Relaxed structures: P4132 Ta3Al2C(110) on Fm-3m Co2MnSi(110)

1 cell of Ta3Al2C(110) on 3 of Co2MnSi(110), with [001] along [1-1-2]; the film is strained by −3.1% and −3.1% in the plane and +2.0% along its normal. The learned potential PET-MAD placed the film on the substrate, for up to three pairs of terminations. DFT then relaxed up to 6 Å on each side of the interface, with the rest of the substrate held and the rest of the film rigid, and the same atoms of each slab alone.

The interface (24 Al, 12 C, 36 Co, 18 Mn, 18 Si and 36 Ta atoms), relaxed in r2SCAN+rVV10:
144
Lattice="3.9407 5.573 0 -7.8814 5.573 0 0 0 40.32" pbc="T T F"
Co 0 1.393 7.193
Mn -1.97 2.787 7.193
Mn 1.97 2.787 7.193
Co -3.941 4.18 7.193
Co 0 4.18 7.193
Si -5.911 5.573 7.193
Si -1.97 5.573 7.193
Si 1.97 5.573 7.193
Co -3.941 6.966 7.193
Co 0 6.966 7.193
Mn -1.97 8.36 7.193
Co -3.941 9.753 7.193
Mn 0 0 9.164
Co -1.97 1.393 9.164
Si -3.941 2.786 9.164
Si 0 2.787 9.164
Co -5.911 4.18 9.164
Co -1.97 4.18 9.164
Co 1.97 4.18 9.164
Mn -3.941 5.573 9.164
Mn 0 5.573 9.164
Co -5.911 6.966 9.164
Co -1.97 6.966 9.164
Si -3.941 8.36 9.164
Co 0 1.393 11.134
Mn -1.97 2.787 11.134
Mn 1.97 2.787 11.134
Co -3.941 4.18 11.134
Co 0 4.18 11.134
Si -5.911 5.573 11.134
Si -1.97 5.573 11.134
Si 1.97 5.573 11.134
Co -3.941 6.966 11.134
Co 0 6.966 11.134
Mn -1.97 8.36 11.134
Co -3.941 9.753 11.134
Mn 0 0 13.103
Si -3.941 2.786 13.091
Si 0.002 2.782 13.111
Co -5.912 4.186 13.105
Co -1.966 4.18 13.096
Co 1.972 4.187 13.107
Mn -3.945 5.571 13.095
Mn 0.004 5.575 13.095
Co -5.913 6.959 13.107
Co -1.975 6.966 13.096
Co 1.972 6.96 13.105
Si -3.943 8.364 13.111
Mn -1.967 2.784 15.046
Si -1.971 5.573 15.038
Mn -1.974 8.361 15.046
Co 0.006 1.352 15.095
Mn 1.97 2.787 15.054
Co -3.937 4.182 15.067
Co -0.007 4.204 15.075
Si -5.903 5.56 15.116
Si 1.962 5.586 15.117
Co -3.934 6.942 15.075
Co -0.004 6.964 15.067
Co -3.947 9.794 15.095
Si 0.019 2.736 16.927
Si -3.961 8.41 16.927
Si -3.941 2.786 16.996
Co -1.965 4.162 17.037
Co -1.977 6.984 17.037
Co -2.005 1.512 17.07
Co 1.894 4.126 17.063
Mn -3.906 5.514 17.103
Mn -0.036 5.631 17.104
Co -5.835 7.02 17.063
Co -1.937 9.634 17.069
Mn 0 0 17.277
C -1.971 5.572 18.401
Al -5.689 5.53 18.909
Al 1.745 5.615 18.91
Ta -0.573 3.916 19.25
Ta -3.37 7.228 19.25
Ta 1.969 2.785 19.43
Ta -3.273 4.416 19.855
Ta -0.67 6.727 19.857
C 0.001 2.087 20.077
C -3.945 9.056 20.077
Ta 3.939 5.572 20.561
Ta -1.968 2.065 20.941
Ta -1.976 9.079 20.941
C -0.001 8.359 21.147
Al 1.208 4.954 21.283
Al -5.152 6.19 21.283
Al -1.219 4.57 21.958
Al -2.725 6.574 21.957
Ta 0.635 2.316 22.178
Ta -4.579 8.828 22.177
Ta -3.921 4.194 22.937
Ta -0.023 6.95 22.935
Al -6.67 5.188 23.121
Al 2.726 5.956 23.122
Al -1.645 2.801 23.82
C 1.968 2.784 23.825
Al -2.299 8.342 23.819
Ta 0.616 4.4 24.201
Ta -4.56 6.743 24.198
Ta -1.969 5.573 24.612
Ta 0.628 1.644 25.087
C -3.945 4.879 25.088
C 0.005 6.265 25.085
Ta -4.573 9.5 25.086
Ta -0.003 8.357 25.559
Ta -5.908 4.833 25.971
Ta 1.964 6.31 25.979
Al -1.216 3.397 26.34
Al -2.731 7.747 26.34
C 3.94 5.573 26.376
Al 1.204 3.794 27.066
Al -5.146 7.345 27.066
Ta -3.314 5.1 27.215
Ta -0.627 6.044 27.217
Ta -0.01 1.426 28.035
Ta -3.934 9.715 28.032
Al -2.733 2.402 28.178
Al -1.211 8.74 28.174
Al -5.575 5.58 28.908
C -1.974 5.572 28.881
Al 1.629 5.561 28.911
Ta -0.625 3.961 29.258
Ta -3.32 7.182 29.256
Ta 1.969 2.785 29.646
C 0.021 2.096 30.15
C -3.963 9.049 30.145
Ta -3.321 4.411 30.15
Ta -0.625 6.73 30.152
Ta 3.936 5.571 30.601
Ta -1.945 2.053 31.012
Ta -1.998 9.088 31.01
Al 1.209 4.95 31.437
Al -5.165 6.19 31.433
C -0.002 8.358 31.472
Ta 0.612 2.388 32.169
Al -1.233 4.519 32.248
Al -2.721 6.609 32.225
Ta -4.561 8.755 32.164
Ta -3.888 4.182 32.995
Ta -0.077 6.955 32.99
Al -6.658 5.095 33.227
Al 2.71 6.054 33.223

The strained slab of P4132 Ta3Al2C(110) alone (24 Al, 12 C and 36 Ta atoms), relaxed in r2SCAN+rVV10:
72
Lattice="3.9407 5.573 0 -7.8814 5.573 0 0 0 28" pbc="T T F"
Al -5.546 5.552 6.802
C -1.988 5.571 6.82
Al 1.57 5.589 6.802
Ta -0.624 3.991 7.268
Ta -3.353 7.151 7.268
Ta 1.953 2.784 7.585
C -0.071 2.071 7.869
C -3.905 9.07 7.869
Ta -3.315 4.437 8.005
Ta -0.66 6.705 8.005
Ta 3.923 5.571 8.42
Ta -1.975 2.064 8.883
Ta -2.001 9.078 8.883
Al 1.202 4.958 9.247
Al -5.177 6.184 9.247
C -0.018 8.358 9.238
Al -1.215 4.566 9.981
Al -2.761 6.576 9.98
Ta 0.597 2.33 10.106
Ta -4.573 8.812 10.106
Ta -3.949 4.201 10.953
Ta -0.027 6.941 10.95
Al -6.695 5.191 11.079
Al 2.718 5.951 11.079
Al -1.659 2.791 11.816
C 1.952 2.784 11.751
Al -2.318 8.351 11.815
Ta 0.6 4.399 12.184
Ta -4.576 6.742 12.182
Ta -1.985 5.572 12.596
Ta 0.612 1.643 13.071
C -3.961 4.878 13.071
C -0.011 6.265 13.068
Ta -4.589 9.499 13.069
Ta -0.019 8.357 13.543
Ta -5.924 4.832 13.955
Ta 1.948 6.309 13.962
Al -1.232 3.396 14.324
Al -2.747 7.746 14.323
C 3.924 5.572 14.359
Al 1.188 3.794 15.05
Al -5.162 7.344 15.049
Ta -3.33 5.099 15.198
Ta -0.643 6.043 15.2
Ta -0.026 1.425 16.019
Ta -3.95 9.715 16.016
Al -2.749 2.401 16.162
Al -1.227 8.74 16.157
Al -5.591 5.58 16.892
C -1.99 5.571 16.864
Al 1.613 5.561 16.895
Ta -0.641 3.96 17.242
Ta -3.336 7.181 17.239
Ta 1.953 2.784 17.63
C 0.005 2.095 18.134
Ta -3.337 4.41 18.134
Ta -0.641 6.729 18.135
C -3.979 9.048 18.129
Ta 3.919 5.57 18.584
Ta -1.961 2.053 18.995
Ta -2.014 9.087 18.994
Al 1.193 4.95 19.421
Al -5.181 6.189 19.416
C -0.018 8.357 19.456
Ta -4.578 8.754 20.148
Ta 0.596 2.387 20.152
Al -1.249 4.519 20.231
Al -2.737 6.608 20.209
Ta -3.904 4.181 20.978
Ta -0.094 6.954 20.974
Al -6.674 5.094 21.21
Al 2.694 6.053 21.207

The interface (24 Al, 12 C, 36 Co, 18 Mn, 18 Si and 36 Ta atoms), relaxed in r2SCAN+rVV10:
144
Lattice="3.9407 5.573 0 -7.8814 5.573 0 0 0 40.32" pbc="T T F"
Co 0 1.393 7.136
Mn -1.97 2.787 7.136
Mn 1.97 2.787 7.136
Co -3.941 4.18 7.136
Co 0 4.18 7.136
Si -5.911 5.573 7.136
Si -1.97 5.573 7.136
Si 1.97 5.573 7.136
Co -3.941 6.966 7.136
Co 0 6.966 7.136
Mn -1.97 8.36 7.136
Co -3.941 9.753 7.136
Mn 0 0 9.106
Co -1.97 1.393 9.106
Si -3.941 2.786 9.106
Si 0 2.787 9.106
Co -5.911 4.18 9.106
Co -1.97 4.18 9.106
Co 1.97 4.18 9.106
Mn -3.941 5.573 9.106
Mn 0 5.573 9.106
Co -5.911 6.966 9.106
Co -1.97 6.966 9.106
Si -3.941 8.36 9.106
Co 0 1.393 11.076
Mn -1.97 2.787 11.076
Mn 1.97 2.787 11.076
Co -3.941 4.18 11.076
Co 0 4.18 11.076
Si -5.911 5.573 11.076
Si -1.97 5.573 11.076
Si 1.97 5.573 11.076
Co -3.941 6.966 11.076
Co 0 6.966 11.076
Mn -1.97 8.36 11.076
Co -3.941 9.753 11.076
Si 0 2.8 13.042
Co -1.975 4.201 13.023
Mn -3.953 5.587 13.04
Mn 0.005 5.571 13.032
Co -1.971 6.966 13.038
Co 1.973 6.96 13.038
Si -3.947 8.356 13.045
Si -0.003 8.357 13.047
Mn -3.94 11.134 13.046
Co 1.969 4.17 13.068
Co -5.92 6.971 13.067
Co -1.969 9.748 13.055
Mn -1.985 2.818 14.943
Co -0.01 1.402 14.995
Co -3.964 4.209 15.001
Co -0.011 4.228 15.037
Si -1.978 5.612 14.992
Si 1.958 5.553 15.033
Co 0.013 6.922 15.012
Co -3.961 6.972 15.036
Mn -1.969 8.333 15.008
Co -3.939 9.723 15.025
Mn 1.96 2.775 15.078
Si -5.91 5.564 15.052
Si 0.005 8.289 16.839
Co -1.955 1.477 16.935
Si -0.011 2.835 16.857
Co -2.071 4.211 16.877
Mn 3.923 5.573 16.898
Co -1.963 6.99 17.011
Co -1.919 9.65 17.003
Co 1.998 4.133 17.12
Mn -3.95 5.675 17.053
Si -3.899 8.346 17.073
Co -5.941 7.004 17.227
Mn -0.037 5.549 17.279
Al -4.221 4.13 18.931
Al -6.662 5.063 18.938
Ta -1.578 3.191 18.962
Ta 2.238 5.898 19.035
Al 1.143 3.431 19.534
Ta -4.783 6.988 19.648
Ta -2.134 7.817 19.577
Al -0.34 5.608 19.932
C -1.558 1.804 20.547
Al -4.3 9.524 20.627
Al -2.756 5.265 20.651
Ta 0.452 1.095 20.985
Ta -3.529 2.554 21.083
Ta -5.477 4.615 21.398
C -5.471 6.716 21.819
C -1.582 8.059 21.798
Ta -0.886 3.44 21.874
Ta 1.775 5.762 21.923
Ta -3.507 7.39 22.339
Ta 1.797 2.981 22.754
Ta -0.924 6.213 22.762
Al -3.176 4.615 23.124
Al -3.825 10.163 23.114
C 0.438 4.597 23.159
Al -0.32 1.433 23.844
Al -2.739 2.208 23.852
Ta -5.482 6.041 23.992
Ta -1.517 8.748 23.979
Ta -0.907 4.136 24.817
Ta 1.784 5.077 24.821
Al -2.737 6.38 24.967
Al -4.262 8.402 24.97
Al 1.2 2.428 25.693
C -5.471 4.604 25.658
Al -0.322 6.782 25.694
Ta -3.499 3.868 26.062
Ta -7.445 5.342 26.06
Ta -1.53 1.822 26.474
C -1.536 3.914 26.947
C 2.415 5.301 26.95
Ta -4.841 6.249 26.947
Ta -2.159 8.533 26.949
Ta 0.44 4.603 27.421
Ta -2.147 5.775 27.84
Ta -4.856 9.007 27.833
Al 0.776 1.825 28.188
C -3.501 7.392 28.241
Al 0.105 7.382 28.189
Al -4.274 4.216 28.919
Al -6.674 4.99 28.919
Ta -1.526 3.229 29.055
Ta 2.404 5.98 29.054
Ta -4.854 6.924 29.892
Ta -2.152 7.856 29.894
Al 1.216 3.594 30.012
Al -0.336 5.614 30.017
C -1.529 1.816 30.773
Al -2.761 5.212 30.75
Al -4.243 9.566 30.751
Ta 0.451 1.089 31.109
Ta -3.513 2.544 31.11
Ta -5.473 4.605 31.538
Ta -0.866 3.492 31.969
Ta 1.745 5.714 31.968
C -5.516 6.683 32.117
C -1.485 8.098 32.122
Ta -3.5 7.385 32.432
Ta 1.81 3.037 32.734
Ta -0.93 6.169 32.733
Al -3.136 4.522 33.18
C 0.439 4.601 33.228
Al -3.869 10.261 33.182

The strained slab of P4132 Ta3Al2C(110) alone (24 Al, 12 C and 36 Ta atoms), relaxed in r2SCAN+rVV10:
72
Lattice="3.9407 5.573 0 -7.8814 5.573 0 0 0 28" pbc="T T F"
Al -4.325 4.055 6.738
Al -6.769 4.899 6.739
Ta -1.498 3.057 6.992
Ta 2.227 5.896 6.993
Al 1.123 3.449 7.848
Al -0.396 5.505 7.845
Ta -4.934 6.844 7.828
Ta -2.22 7.682 7.828
C -1.606 1.69 8.541
Al -2.841 5.098 8.556
Al -4.312 9.428 8.557
Ta 0.397 0.975 8.921
Ta 0.331 7.979 8.921
Ta -5.547 4.477 9.382
Ta -0.989 3.32 9.851
Ta 1.717 5.634 9.852
C -5.54 6.563 9.861
C -1.614 7.964 9.86
Ta -3.577 7.263 10.35
Ta 1.717 2.868 10.735
Ta -0.988 6.085 10.734
Al -3.246 4.487 11.092
C 0.365 4.477 11.13
Al -3.908 10.039 11.093
Al -0.397 1.308 11.825
Al -2.816 2.073 11.825
Ta -5.553 5.91 11.978
Ta -1.599 8.615 11.977
Ta -0.982 4.007 12.799
Ta 1.709 4.948 12.804
Al -2.812 6.251 12.95
Al -4.337 8.273 12.953
C -5.546 4.475 13.641
Al 1.125 2.299 13.675
Al -0.396 6.653 13.677
Ta -3.574 3.739 14.045
Ta -3.58 10.786 14.043
Ta -1.605 1.693 14.457
C -1.611 3.785 14.929
C 2.34 5.172 14.932
Ta -4.916 6.12 14.93
Ta -2.234 8.404 14.932
Ta 0.365 4.474 15.403
Ta -2.222 5.646 15.823
Ta -4.931 8.878 15.815
Al 0.701 1.696 16.171
C -3.576 7.263 16.223
Al 0.03 7.253 16.171
Al -4.349 4.088 16.901
Al -6.749 4.861 16.901
Ta -1.601 3.1 17.038
Ta 2.329 5.851 17.037
Ta -4.929 6.795 17.874
Ta -2.227 7.727 17.877
Al 1.141 3.465 17.995
Al -0.411 5.485 18
Al -2.836 5.083 18.733
Al -4.318 9.437 18.733
C -1.604 1.687 18.755
Ta 0.376 0.96 19.091
Ta 0.353 7.988 19.092
Ta -5.548 4.476 19.521
Ta -0.94 3.363 19.952
Ta 1.67 5.585 19.951
C -5.591 6.554 20.1
C -1.56 7.969 20.105
Ta -3.575 7.256 20.414
Ta 1.735 2.908 20.717
Ta -1.005 6.04 20.715
Al -3.211 4.393 21.163
C 0.364 4.472 21.211
Al -3.944 10.132 21.165

The interface (24 Al, 12 C, 36 Co, 18 Mn, 18 Si and 36 Ta atoms), relaxed in r2SCAN+rVV10:
144
Lattice="3.9407 5.573 0 -7.8814 5.573 0 0 0 40.32" pbc="T T F"
Co 0 1.393 7.237
Mn -1.97 2.787 7.237
Mn 1.97 2.787 7.237
Co -3.941 4.18 7.237
Co 0 4.18 7.237
Si -5.911 5.573 7.237
Si -1.97 5.573 7.237
Si 1.97 5.573 7.237
Co -3.941 6.966 7.237
Co 0 6.966 7.237
Mn -1.97 8.36 7.237
Co -3.941 9.753 7.237
Mn 0 0 9.207
Co -1.97 1.393 9.207
Si -3.941 2.786 9.207
Si 0 2.787 9.207
Co -5.911 4.18 9.207
Co -1.97 4.18 9.207
Co 1.97 4.18 9.207
Mn -3.941 5.573 9.207
Mn 0 5.573 9.207
Co -5.911 6.966 9.207
Co -1.97 6.966 9.207
Si -3.941 8.36 9.207
Co 0 1.393 11.177
Mn -1.97 2.787 11.177
Mn 1.97 2.787 11.177
Co -3.941 4.18 11.177
Co 0 4.18 11.177
Si -5.911 5.573 11.177
Si -1.97 5.573 11.177
Si 1.97 5.573 11.177
Co -3.941 6.966 11.177
Co 0 6.966 11.177
Mn -1.97 8.36 11.177
Co -3.941 9.753 11.177
Mn -0.005 0.014 13.125
Si -3.943 2.788 13.121
Si -0.002 2.787 13.122
Mn -3.938 5.559 13.125
Mn -0.004 5.574 13.135
Si -3.942 8.36 13.134
Co -1.975 1.412 13.187
Co -5.919 4.19 13.151
Co -1.97 4.16 13.191
Co 1.973 4.177 13.156
Co -5.907 6.956 13.151
Co -1.978 6.968 13.158
Co 0.009 1.406 15.1
Co -3.944 4.172 15.104
Co 0.009 4.168 15.099
Si -1.965 5.559 15.139
Si 1.967 5.577 15.115
Co -3.935 6.894 15.101
Co -0.007 6.983 15.091
Mn -5.897 8.329 15.112
Mn -1.982 8.39 15.112
Co -3.945 9.825 15.104
Si -5.912 5.573 15.169
Mn -1.97 2.782 15.267
Si -3.946 8.354 16.811
Si 0.075 2.791 16.991
Mn 0.021 5.589 16.976
Si -0.076 8.373 16.994
Mn -0.046 0.169 17.122
Co 1.98 4.148 17.077
Mn -3.927 5.426 17.123
Co -1.976 6.998 17.072
Co -2.039 9.741 17.249
Co -5.863 6.977 17.255
Co -1.937 4.074 17.49
Co -2 1.574 17.598
Ta -3.756 7 19.04
Ta -4.083 9.728 19.037
Al 1.261 5.188 19.096
Al -1.218 5.961 19.087
C -1.925 2.801 19.298
Al 1.606 2.666 19.461
Al -1.562 8.487 19.458
Ta -0.61 1.205 19.985
Ta -3.28 4.373 19.955
Ta -5.887 5.578 20.344
Ta -0.639 3.894 20.878
Ta 0.685 7.261 20.862
C -3.941 6.218 20.994
C -3.892 10.494 20.993
Ta -3.919 8.36 21.464
Ta 1.995 4.856 21.791
Ta -1.95 6.296 21.784
Al 1.246 2.185 22.108
Al -1.2 8.969 22.105
C 0.025 5.583 22.16
Al -1.178 1.784 22.857
Al -2.718 3.798 22.854
Ta -7.225 5.112 23.047
Ta -4.553 6.043 23.051
Ta 0.001 4.157 23.849
Ta 0.042 6.999 23.851
Al -2.694 7.984 24.011
Al -5.142 8.744 24.013
C -5.89 5.577 24.699
Al -2.283 5.569 24.733
Al 2.329 5.586 24.735
Ta 0.64 1.619 25.103
Ta -4.536 3.962 25.1
Ta -1.945 2.792 25.514
C 0.029 3.485 25.987
Ta -4.549 6.72 25.988
C 0.02 7.671 25.99
Ta -3.289 10.009 25.99
Ta 0.021 5.577 26.461
Ta 1.988 3.529 26.881
Ta -1.943 7.625 26.873
Al -2.707 4.966 27.242
Al 2.749 6.189 27.242
C -3.918 8.365 27.278
Al -5.122 4.564 27.968
Al -6.654 6.587 27.969
Ta -0.604 3.264 28.111
Ta 0.65 7.889 28.109
Ta -3.897 6.936 28.939
Ta -3.941 9.789 28.943
Al 1.23 5.182 29.067
Al -1.188 5.971 29.062
C -1.95 2.793 29.757
Al 1.639 2.766 29.846
Al -1.597 8.386 29.843
Ta -0.612 1.165 30.136
Ta -3.285 4.415 30.134
Ta -5.89 5.577 30.511
C -3.948 6.257 31.045
Ta -0.634 3.859 31.133
Ta 0.681 7.291 31.133
C -3.889 10.469 31.051
Ta -3.924 8.36 31.524
Ta 1.988 4.855 31.834
Ta -1.941 6.296 31.832
C 0.022 5.577 32.164
Al 1.316 2.22 32.468
Al -1.283 8.932 32.467
Al -1.177 1.72 33.035
Al -2.729 3.864 33.03
Ta -7.226 5.216 33.021
Ta -4.563 5.939 33.014

The strained slab of P4132 Ta3Al2C(110) alone (24 Al, 12 C and 36 Ta atoms), relaxed in r2SCAN+rVV10:
72
Lattice="3.9407 5.573 0 -7.8814 5.573 0 0 0 28" pbc="T T F"
Al 1.283 5.221 6.903
Al -1.263 5.939 6.903
Ta -3.826 6.97 6.97
Ta -4.035 9.763 6.97
Al 1.635 2.668 7.472
Al -1.615 8.491 7.472
C -1.96 2.793 7.839
Ta -0.634 1.169 8.148
Ta -3.287 4.417 8.148
Ta -5.901 5.58 8.41
Ta -0.55 3.971 8.846
Ta 0.57 7.189 8.846
C -3.931 6.307 8.937
C -3.931 10.425 8.937
Ta -3.931 8.366 9.446
Ta 1.979 4.875 9.814
Ta -1.959 6.285 9.813
Al 1.234 2.198 10.118
Al -1.213 8.962 10.118
C 0.011 5.581 10.216
Al -1.183 1.79 10.904
Al -2.737 3.796 10.903
Ta -7.256 5.138 11.027
Ta -4.546 6.021 11.027
Ta 0 4.157 11.87
Ta 0.021 7.003 11.872
Al -2.714 7.99 12.016
Al -5.148 8.743 12.017
C -5.902 5.58 12.71
Al -2.296 5.572 12.744
Al 2.317 5.588 12.746
Ta 0.628 1.621 13.114
Ta -4.548 3.965 13.111
Ta -1.957 2.795 13.525
C 0.017 3.487 13.998
Ta -4.561 6.722 13.999
C 0.008 7.674 14.001
Ta -3.301 10.012 14.001
Ta 0.009 5.579 14.472
Ta 1.976 3.531 14.892
Ta -1.956 7.628 14.884
Al -2.719 4.969 15.253
Al 2.737 6.192 15.253
C -3.93 8.367 15.289
Al -5.134 4.566 15.979
Al -6.666 6.589 15.979
Ta -0.616 3.266 16.122
Ta 0.638 7.892 16.12
Ta -3.909 6.938 16.95
Ta -3.953 9.792 16.953
Al 1.218 5.184 17.077
Al -1.2 5.974 17.072
C -1.962 2.795 17.768
Al 1.627 2.769 17.857
Al -1.609 8.388 17.854
Ta -0.624 1.168 18.147
Ta -3.298 4.418 18.144
Ta -5.902 5.579 18.522
Ta -0.646 3.862 19.144
C -3.96 6.259 19.056
Ta 0.669 7.293 19.144
C -3.901 10.472 19.062
Ta -3.937 8.363 19.535
Ta 1.976 4.858 19.845
Ta -1.953 6.299 19.843
C 0.01 5.579 20.175
Al 1.304 2.222 20.479
Al -1.295 8.934 20.477
Al -1.189 1.722 21.046
Al -2.742 3.866 21.041
Ta -7.238 5.218 21.032
Ta -4.575 5.942 21.025
